Relaxed structures from a DFT study of the aqueous oxidation of the Si-H bond of SiH(SiH3)2-H (a cluster model of silicon) by H2O2 with HF; 3 further explicit waters, its parts already together, one-step oxidation

They can include metastable forms and fragments. Learned potentials proposed many of the starting structures.

The reactants' complex (1 F, 17 H, 5 O and 3 Si atoms, singlet), relaxed in B3LYP-D4 in a continuum of water:
26
pbc="F F F"
Si 1.181 -0.681 -2.701
Si -0.089 -1.56 -0.935
Si -2.38 -1.221 -1.322
H 0.175 -3.021 -0.812
O 2.285 -0.94 2.55
O 1.658 0.349 2.667
F -2.129 1.392 1.151
O 1.892 1.683 0.257
O -0.916 -0.229 2.965
O -0.59 2.331 -0.433
H 0.848 0.754 -2.903
H 0.878 -1.412 -3.961
H 2.639 -0.796 -2.431
H 0.321 -0.915 0.338
H -3.191 -1.543 -0.119
H -2.64 0.187 -1.717
H -2.823 -2.103 -2.436
H 2.242 -1.12 1.592
H 0.686 0.119 2.79
H -1.467 1.779 0.458
H 1.842 1.227 1.131
H 2.438 2.47 0.411
H -1.388 0.318 2.299
H -1.077 -1.146 2.694
H -0.749 1.995 -1.329
H 0.355 2.083 -0.203

The products' complex (1 F, 17 H, 5 O and 3 Si atoms, singlet), relaxed in B3LYP-D4 in a continuum of water:
26
pbc="F F F"
Si 1.967 -2.608 -0.746
Si -0.321 -2.071 -0.79
Si -0.797 -0.669 -2.62
H -1.435 -0.635 0.639
O -0.707 -1.324 0.655
O -2.525 0.605 0.615
F 0.099 1.624 3.377
O 1.587 1.841 -0.072
O -0.817 2.724 1.033
O 1.224 0.069 1.952
H 2.794 -1.373 -0.787
H 2.32 -3.372 0.481
H 2.296 -3.439 -1.935
H -1.109 -3.329 -0.935
H -0.459 -1.369 -3.888
H 0.016 0.575 -2.537
H -2.234 -0.285 -2.659
H -2.999 0.685 -0.227
H 0.729 2.263 0.163
H 0.522 -0.51 1.557
H 0.599 0.917 2.784
H 1.442 1.445 -0.945
H -1.987 1.429 0.694
H -1.139 3.638 1.04
H -0.562 2.52 1.959
H 1.496 0.649 1.192
